Relaxed crystal structures

Fe3GeTe2 (P63/mmc), relaxed in r2SCAN+rVV10:
{"group": "P6_3/mmc", "cell": {"a": 4.033, "c": 16.564}, "sites": [["Fe", "2c", "1/3", "2/3", 0.25], ["Fe", "4e", 0, 0, 0.1768], ["Ge", "2d", "1/3", "2/3", 0.75], ["Te", "4f", "1/3", "2/3", 0.0926]]}

MnFeGe (P-3m1), relaxed in r2SCAN+rVV10:
{"group": "P-3m1", "cell": {"a": 4.119, "c": 5.259}, "sites": [["Mn", "1a", 0, 0, 0], ["Mn", "1b", 0, 0, 0.5], ["Fe", "2d", "1/3", "2/3", 0.2032], ["Ge", "2d", "1/3", "2/3", 0.7371]]}

MnAlGe (P4/nmm), relaxed in PBE:
{"group": "P4/nmm", "origin": 1, "cell": {"a": 3.888, "c": 5.925}, "sites": [["Mn", "2a", 0, 0, 0], ["Al", "2c", 0, 0.5, 0.2947], ["Ge", "2c", 0, 0.5, 0.7217]]}

FeGa2Ge (P42/mnm), relaxed in r2SCAN+rVV10:
{"group": "P4_2/mnm", "cell": {"a": 6.08, "c": 6.765}, "sites": [["Fe", "4f", 0.3378, 0.3378, 0], ["Ge", "4c", 0, 0.5, 0], ["Ga", "8j", 0.1538, 0.1538, 0.2626]]}

MnGeTe3 (R-3), relaxed in r2SCAN+rVV10:
{"group": "R-3", "cell": {"a": 6.923, "c": 20.536}, "sites": [["Mn", "6c", 0, 0, 0.3348], ["Ge", "6c", 0, 0, 0.0584], ["Te", "18f", -0.0039, 0.3621, 0.087]]}

MnGeTe3 (R-3), relaxed in PBE:
{"group": "R-3", "cell": {"a": 6.904, "c": 21.24}, "sites": [["Mn", "6c", 0, 0, 0.334], ["Ge", "6c", 0, 0, 0.0578], ["Te", "18f", -0.0019, 0.3755, 0.0816]]}

MnGeTe3 (R3m), relaxed in r2SCAN+rVV10:
{"group": "R3m", "cell": {"a": 3.981, "c": 29.39}, "sites": [["Mn", "3a", 0, 0, 0.3955], ["Ge", "3a", 0, 0, 0.6019], ["Te", "3a", 0, 0, 0.0103], ["Te", "3a", 0, 0, 0.7789], ["Te", "3a", 0, 0, 0.2175]]}

MnGeTe3 (Cc), relaxed in r2SCAN+rVV10:
{"group": "Cc", "cell": {"a": 7.235, "b": 12.759, "c": 7.197, "beta": 107.1}, "sites": [["Mn", "4a", 0, 0.7497, 0], ["Ge", "4a", -0.0246, 0.4144, -0.0136], ["Te", "4a", 0.1119, 0.0696, 0.3815], ["Te", "4a", 0.1503, 0.4256, 0.3711], ["Te", "4a", 0.1065, 0.7618, 0.3927]]}
